Sr2Pb4O4Br3Cl (P1)

This crystal was built from SrPb2O2Cl2 (C2/m; itself a constructed crystal) by replacing 75% of the Cl by Br in an ordered pattern.

How was it computed?
r2SCAN+rVV10: meta-GGA DFT (VASP), gave the structure
HSE06: hybrid DFT (VASP), at the r2SCAN+rVV10 geometry
rev-vdW-DF2: plane-wave DFT (VASP), relaxed for itself

Computing times, on virtual CPUs of a shared Intel Xeon server
Method | k-points | One run
r2SCAN+rVV10 (VASP) | 4×4×4 | 3.5 min on 16 CPUs
rev-vdW-DF2 (VASP) | 4×4×4 | 3.2 min on 16 CPUs
B1WC (VASP) | 2×2×2 | 3 min on 16 CPUs
HSE06 (VASP) | 2×2×2 | 3.7 min on 16 CPUs
One run is the wall time to compute the 14-atom cell from scratch, at fixed geometry with those k-points, plus any analysis of its bands, orbitals and charges, which differs between methods.

Spin-orbit coupling is left out of the properties listed below, though the crystal holds Pb. The formation energy's elemental references include the Br2 molecule.

Where are the atoms?
The crystal is triclinic (P1). Its primitive cell in POSCAR format:
Sr2Pb4O4Br3Cl
1.0
-1.8635 -1.9748 -6.5273
-6.7247 1.9742 0.2618
0.0004 7.898 0.0002
O Cl Br Sr Pb
4 1 3 2 4
Direct
0.9302 0.6633 0.0671
0.927 0.6641 0.5654
0.0719 0.3389 0.9326
0.0721 0.3391 0.434
0.3069 0.8198 0.8708
0.3344 0.8264 0.3778
0.674 0.1691 0.125
0.6702 0.1735 0.6254
0.0079 0.9983 0.9995
0.005 0.9995 0.5042
0.226 0.4273 0.7
0.2275 0.4232 0.2009
0.7734 0.5792 0.2975
0.7735 0.5783 0.8

What does the calculation predict?
Property | Method and value
Band gap (eV) | r2SCAN+rVV10 gives 2.74, HSE06 gives 3.37, rev-vdW-DF2 gives 2.40
Formation energy (eV/atom) | r2SCAN+rVV10 gives −1.899, rev-vdW-DF2 gives −1.802
Volume per atom (Å³) | r2SCAN+rVV10 gives 25.04, rev-vdW-DF2 gives 25.49
Harmonic-mean electron mass (m_e) | r2SCAN+rVV10 gives 0.524
Harmonic-mean hole mass (m_e) | r2SCAN+rVV10 gives 2.95

In r2SCAN+rVV10 the gap is indirect; the valence edge is mainly O p; the conduction edge is mainly Pb p.